Relaxed point defects in SiIn3Li3Se4Te4 (P-4)

Each is one defect in a periodic cell, named by the atoms that it adds and removes. Nearby atoms may have rearranged, and its site needn't be the most stable one. Unless it was free, the lattice is the bulk crystal's, which may come from another functional.

In in place of one Te atom (In13Li12Se16Si4Te15, charge -2, atomic moments summing to 0.6 μB), relaxed in r2SCAN+rVV10:
60
Lattice="-12.6106 0 0 0 -12.6106 0 -6.3053 -6.3053 11.1143" pbc="T T T"
Si -9.662 -9.467 0.023
Si -3.339 -9.466 0.08
Se -11.286 -10.925 0.608
Se -1.756 -8.099 0.95
Se -4.72 -4.51 0.933
Se -11.004 -4.432 0.945
Se -1.673 -1.751 0.879
Se -7.937 -1.725 1.01
Se -4.828 -10.785 1.171
Li -8.917 -5.861 1.333
Se -8.58 -8.3 1.688
Li -9.642 -12.546 1.8
Li -3.121 -6.218 1.944
Li -3.174 -12.564 1.966
In -12.517 -9.32 2.536
In -6.299 -3.136 2.526
In -12.721 -3.11 2.576
In -6.35 -9.463 2.996
Te -10.896 -14.006 3.839
Te -4.517 -14.175 3.942
Te -14.417 -11.064 3.873
Te -14.367 -4.882 3.899
Te -8.023 -4.832 3.912
Te -4.406 -7.558 4.015
Te -8.161 -11.495 4.069
In -10.283 -8.561 4.133
In -12.193 -6.494 5.005
In -12.655 -12.516 5.402
Li -9.439 -15.672 5.557
In -6.296 -12.81 5.619
Li -15.693 -9.362 5.643
In -6.203 -6.196 5.596
Li -15.72 -3.238 5.577
Li -8.924 -9.885 6.093
Te -11.191 -4.568 7.009
Te -14.084 -14.24 7.1
Te -13.914 -7.841 7.089
Te -11.168 -10.957 7.195
Te -4.891 -10.89 7.16
Te -7.619 -7.87 7.35
Te -4.829 -4.472 7.311
Te -7.755 -14.434 7.381
In -15.769 -12.567 8.52
In -15.565 -6.165 8.528
In -9.598 -6.245 8.479
In -9.589 -12.744 8.63
Li -12.603 -15.777 8.866
Li -12.681 -9.437 8.947
Li -6.239 -9.489 9.284
Li -6.304 -15.934 9.443
Se -8.176 -10.981 10.022
Se -17.02 -7.863 9.991
Se -10.927 -7.948 10.005
Se -17.172 -14.145 10.066
Se -14.367 -10.982 10.136
Se -8.313 -17.322 10.163
Se -14.341 -17.088 10.197
Se -11.06 -14.268 10.167
Si -9.519 -9.427 11.027
Si -15.758 -9.385 11.087

In in place of one Te atom (In13Li12Se16Si4Te15, charge -4, atomic moments summing to 0.6 μB), relaxed in r2SCAN+rVV10:
60
Lattice="-12.6106 0 0 0 -12.6106 0 -6.3053 -6.3053 11.1143" pbc="T T T"
Si -3.134 -9.423 0.051
Si -9.483 -3.126 0.17
Se -10.977 -10.809 0.841
Se -7.86 -8.237 0.911
Se -1.614 -8.019 0.958
Se -11.117 -4.475 1.034
Se -4.676 -4.439 0.967
Se -1.636 -1.742 0.992
Se -4.603 -10.799 1.096
Li -9.451 -6.359 1.302
Se -7.916 -1.965 1.262
Li -9.523 -12.698 1.807
Li -3.12 -6.19 1.856
Li -2.849 -12.34 2.09
In -12.044 -8.841 2.458
In -12.738 -3.131 2.748
In -6.302 -9.494 2.77
In -6.172 -3.498 3.166
Te -13.955 -10.709 3.792
Te -10.84 -13.979 3.938
Te -4.28 -13.851 3.912
Te -4.559 -7.527 3.913
Te -8.836 -5.491 3.94
Te -8.154 -11.363 3.969
Te -14.489 -4.911 4.026
In -10.247 -7.981 4.538
In -12.574 -12.408 5.449
In -12.491 -6.48 5.405
In -6.541 -6.2 5.379
In -6.215 -12.694 5.453
Li -3.126 -9.374 5.461
Li -9.555 -3.276 5.53
Li -3.194 -15.699 5.591
Li -9.018 -9.855 6.023
Te -14.035 -14.169 7.115
Te -4.878 -10.833 7.129
Te -4.995 -4.574 7.146
Te -7.774 -14.347 7.154
Te -14.16 -8.017 7.242
Te -11.16 -10.876 7.322
Te -11.276 -4.527 7.254
Te -7.634 -7.923 7.381
In -15.764 -12.514 8.505
In -15.917 -6.35 8.505
In -9.447 -12.639 8.615
In -9.529 -6.221 8.557
Li -6.328 -15.726 9.133
Li -12.633 -15.622 9.083
Li -6.193 -9.471 9.216
Li -12.714 -9.401 9.223
Se -14.391 -17.275 9.838
Se -17.081 -14.21 10.047
Se -8.092 -17.254 10.108
Se -8.069 -10.912 10.051
Se -10.864 -7.883 10.083
Se -10.846 -14.21 10.156
Se -14.458 -11.003 10.21
Se -17.158 -7.89 10.263
Si -15.708 -15.837 10.982
Si -9.483 -9.404 11.107

In in place of one Li atom (In13Li11Se16Si4Te16, charge +2), relaxed in r2SCAN+rVV10:
60
Lattice="-12.6106 0 0 0 -12.6106 0 -6.3053 -6.3053 11.1143" pbc="T T T"
Si -3.15 -3.154 0.014
Se -10.955 -10.861 0.988
Se -4.671 -10.864 0.975
Se -7.954 -8.054 0.979
Se -1.637 -8.057 0.969
Se -10.969 -4.558 0.98
Se -4.665 -4.551 0.991
Se -7.943 -1.739 0.963
Se -1.635 -1.749 0.981
Li -9.526 -12.662 2.03
Li -9.399 -6.27 2.024
Li -3.16 -12.625 2.064
Li -3.158 -6.315 2.063
In -12.663 -9.531 2.423
In -6.263 -9.392 2.426
In -12.607 -3.156 2.466
In -6.318 -3.144 2.461
Te -10.897 -14.125 3.918
Te -4.613 -14.11 3.92
Te -7.943 -11.167 3.905
Te -14.348 -11.111 3.929
Te -10.987 -7.754 3.905
Te -4.578 -7.814 3.937
Te -14.316 -4.813 3.906
Te -8.033 -4.794 3.906
In -12.662 -12.675 5.466
In -9.463 -9.458 5.544
In -6.269 -6.238 5.459
Li -15.761 -15.768 5.584
Li -9.454 -15.761 5.56
In -6.232 -12.671 5.642
Li -15.759 -9.46 5.586
In -12.699 -6.242 5.638
Te -14.08 -14.292 7.209
Te -7.789 -14.338 7.197
Te -11.161 -10.963 7.205
Te -4.807 -10.897 7.205
Te -14.113 -8.013 7.212
Te -7.765 -7.949 7.206
Te -11.126 -4.577 7.184
Te -4.845 -4.622 7.199
In -15.759 -12.607 8.637
In -15.789 -6.312 8.637
In -9.387 -12.655 8.67
In -9.538 -6.265 8.667
Li -12.611 -15.769 9.061
Li -6.301 -15.774 9.065
Li -6.272 -9.531 9.092
Li -12.654 -9.395 9.098
Se -14.372 -17.28 10.112
Se -8.062 -17.289 10.125
Se -17.165 -14.248 10.124
Se -10.862 -14.244 10.129
Se -14.358 -10.976 10.134
Se -8.055 -10.97 10.135
Se -10.863 -7.955 10.132
Se -17.182 -7.948 10.133
Si -15.762 -15.763 11.091
Si -9.459 -15.767 11.104
Si -15.765 -9.457 11.106

In in place of one Si atom (In13Li12Se16Si3Te16, charge -3), relaxed in r2SCAN+rVV10:
60
Lattice="-12.6106 0 0 0 -12.6106 0 -6.3053 -6.3053 11.1143" pbc="T T T"
In -9.611 -9.563 0.04
Si -3.175 -3.208 0.018
Si -9.419 -3.087 0.033
Se -7.675 -7.963 0.768
Se -1.543 -1.798 0.841
Se -4.644 -10.783 0.91
Se -10.997 -4.494 0.939
Se -1.623 -8.148 1.166
Se -4.624 -4.424 1.196
Se -7.969 -1.862 1.208
Se -11.267 -11.03 1.263
Li -3.134 -12.641 1.735
Li -9.384 -6.35 1.653
Li -9.497 -12.615 1.991
Li -3.135 -6.297 1.979
In -6.259 -9.331 2.414
In -12.596 -3.126 2.491
In -12.627 -9.535 3.027
In -6.344 -3.179 3.158
Te -7.94 -11.047 3.837
Te -4.266 -13.827 3.934
Te -10.657 -7.599 3.85
Te -14.279 -4.801 3.932
Te -10.947 -14.12 4.018
Te -14.607 -11.386 3.955
Te -4.587 -7.747 3.961
Te -8.387 -5.177 3.97
In -6.131 -12.471 5.434
Li -3.167 -9.509 5.512
Li -9.43 -9.405 5.509
In -6.447 -6.361 5.537
In -12.446 -6.253 5.484
Li -15.742 -15.699 5.579
In -12.78 -12.691 5.576
Li -9.511 -3.278 5.563
Te -7.72 -14.268 6.93
Te -13.988 -8.062 6.989
Te -11.145 -10.949 7.072
Te -4.815 -4.679 7.105
Te -4.878 -10.76 7.235
Te -7.806 -8.055 7.304
Te -11.213 -4.544 7.314
Te -14.144 -14.335 7.38
In -9.384 -12.627 8.446
In -15.645 -6.378 8.473
In -15.902 -12.562 8.643
In -9.484 -6.275 8.627
Li -6.291 -15.674 8.89
Li -12.588 -9.469 8.993
Li -6.333 -9.437 9.231
Li -12.732 -15.71 9.402
Se -10.725 -14.242 9.996
Se -17.086 -7.936 10.025
Se -14.27 -17.564 10.075
Se -8.008 -17.237 10.055
Se -17.426 -14.02 10.114
Se -8.099 -11.027 10.066
Se -14.39 -10.935 10.088
Se -10.857 -7.947 10.146
Si -9.361 -15.709 11.108

In in place of one Si atom (In13Li12Se16Si3Te16, charge -1), relaxed in r2SCAN+rVV10:
60
Lattice="-12.6106 0 0 0 -12.6106 0 -6.3053 -6.3053 11.1143" pbc="T T T"
Se -11.2 -11.082 0.987
Se -4.634 -10.827 1.046
Se -1.66 -8.084 1.038
Se -7.718 -7.822 0.987
Se -4.661 -4.551 0.986
Se -10.935 -4.541 1.037
Se -7.972 -1.765 1.031
Se -1.636 -1.747 0.978
Li -9.519 -12.595 2.09
Li -3.16 -12.631 2.096
Li -9.394 -6.324 2.105
Li -3.15 -6.302 2.095
In -12.645 -9.59 2.476
In -6.274 -9.322 2.472
In -6.324 -3.174 2.49
In -12.591 -3.129 2.486
Te -4.623 -14.128 3.933
Te -7.989 -11.056 3.856
Te -10.929 -7.867 3.865
Te -14.296 -4.792 3.92
Te -10.922 -14.107 3.983
Te -14.378 -11.16 3.99
Te -4.541 -7.769 3.996
Te -7.988 -4.809 3.989
In -6.327 -12.566 5.499
Li -9.454 -9.461 5.544
In -12.594 -6.348 5.494
Li -15.761 -15.769 5.589
Li -9.453 -15.76 5.572
In -12.655 -12.631 5.594
Li -15.753 -9.46 5.573
In -6.264 -6.292 5.6
Te -7.786 -14.284 7.139
Te -4.865 -10.849 7.12
Te -14.05 -8.055 7.131
Te -11.13 -4.626 7.128
Te -11.11 -10.931 7.185
Te -7.807 -7.989 7.194
Te -14.154 -14.287 7.251
Te -4.762 -4.629 7.253
In -15.897 -12.578 8.616
In -9.442 -12.628 8.611
In -15.634 -6.334 8.629
In -9.482 -6.288 8.606
Li -12.625 -15.827 9.02
Li -6.285 -15.704 9.024
Li -12.596 -9.467 9.026
Li -6.313 -9.464 9.028
Se -14.139 -17.504 10.121
Se -8.07 -17.25 10.067
Se -10.846 -14.282 10.073
Se -17.391 -14.016 10.113
Se -8.058 -10.976 10.125
Se -14.393 -10.948 10.057
Se -17.136 -7.971 10.065
Se -10.859 -7.943 10.123
In -15.764 -15.757 11.109
Si -9.452 -15.763 11.11
Si -15.761 -9.459 11.102
Si -9.455 -9.456 11.107

One interstitial Li atom (In24Li25Se32Si8Te32, charge +1), relaxed in r2SCAN+rVV10:
121
Lattice="0 12.6106 -11.1143 12.6106 0 -11.1143 -12.6106 0 -11.1143" pbc="T T T"
Te 1.703 11.119 -29.374
Li -3.158 9.445 -27.735
Li 3.171 9.45 -27.747
In -0.004 12.609 -27.744
Te 1.479 7.992 -26.14
Te -1.488 10.903 -26.131
Te 4.842 10.913 -26.136
In 9.44 12.603 -24.82
In -3.151 6.324 -24.735
In 3.158 6.288 -24.723
In -3.167 12.609 -24.717
In 3.162 12.609 -24.717
Li -0.003 3.226 -24.432
Li 0.003 9.449 -24.281
Li -6.321 9.456 -24.275
Li 6.317 9.456 -24.27
Se 1.735 4.619 -23.229
Se -1.759 7.939 -23.214
Se 4.549 7.927 -23.218
Se -4.558 10.965 -23.217
Se 1.762 10.966 -23.223
Se 8.084 11.013 -23.235
Si -3.117 3.148 -22.209
Si 3.155 9.449 -22.238
Si -3.161 9.453 -22.229
Se 4.632 4.505 -21.256
Se 1.642 8.048 -21.255
Se -4.681 8.051 -21.252
Se 7.976 8.103 -21.254
Se 4.67 10.857 -21.26
Se -1.606 4.538 -21.226
Se -7.99 10.871 -21.245
Se -1.648 10.852 -21.246
Se 1.678 1.729 -21.109
Se 10.931 10.879 -21.111
Li -3.159 6.295 -20.165
Li 3.146 6.286 -20.174
Li -3.163 12.606 -20.168
Li 3.158 12.609 -20.167
Li -9.381 12.608 -20.032
Li 9.375 12.608 -20.038
In -6.322 9.448 -19.758
In -0.002 9.445 -19.77
In 6.293 9.462 -19.753
In -0.014 3.17 -19.661
Te -1.707 1.487 -18.266
Te 4.622 1.533 -18.261
Te -4.601 4.805 -18.299
Te 1.718 4.809 -18.279
Te 8 4.825 -18.331
Te -8.014 7.804 -18.303
Te -1.7 7.796 -18.326
Te 4.607 7.78 -18.336
Te 10.891 7.798 -18.281
Te -4.619 11.106 -18.323
Te 1.706 11.097 -18.333
Te 7.987 11.074 -18.261
In -0.002 12.609 -16.752
Li -9.446 3.165 -16.688
In -6.308 6.305 -16.683
In -0.02 6.302 -16.691
In 6.303 6.304 -16.69
Li -3.162 9.442 -16.687
Li 3.171 9.447 -16.71
In -6.304 12.596 -16.686
Li -3.169 3.157 -16.635
Li 3.16 3.162 -16.62
Te 7.775 1.722 -15.07
Te 11.091 4.627 -15.094
Te 1.518 7.981 -15.098
Te -1.468 10.912 -15.088
Te 4.838 10.888 -15.071
Te -4.843 1.696 -15.024
Te 1.485 1.704 -15.02
Te -7.783 4.596 -15.043
Te -1.481 4.618 -15.024
Te 4.853 4.602 -15.023
Te -4.83 8.014 -15.045
Te 7.756 8.007 -15.026
In -9.442 0.003 -13.709
In -3.163 6.321 -13.609
In 3.146 6.284 -13.621
Li 0.004 9.376 -13.316
Li -6.318 3.148 -13.157
Li 6.322 3.146 -13.16
Li -0.004 3.154 -13.168
Se 10.875 1.685 -12.244
Se 1.733 10.923 -12.245
Se -8.087 1.595 -12.124
Se -1.765 1.642 -12.11
Se 4.554 1.643 -12.104
Se 8.109 4.639 -12.108
Se -4.553 4.68 -12.103
Se 1.754 4.668 -12.1
Se -1.739 7.987 -12.115
Se 4.498 7.969 -12.109
Si -9.471 3.112 -11.145
Si -3.158 3.158 -11.123
Si 3.157 3.155 -11.115
Si -3.141 9.495 -11.145
Si 3.114 9.46 -11.096
Se 7.985 1.739 -10.13
Se -4.673 1.752 -10.144
Se 1.645 1.756 -10.13
Se -1.646 4.561 -10.14
Se 4.677 4.558 -10.14
Se 1.602 8.071 -10.114
Li -3.151 6.318 -9.057
Li 3.153 6.311 -9.052
In -0.002 3.164 -8.654
In -6.296 3.146 -8.639
In 6.318 3.164 -8.644
In 0.011 9.439 -8.547
Te -1.709 1.508 -7.222
Te 4.616 1.502 -7.213
Te 1.697 4.812 -7.208
In 6.302 0.015 -5.574
Li -3.168 3.158 -5.595
In 0.015 6.307 -5.575
Te 1.469 1.696 -3.978
Li 0.003 0.001 -0.011
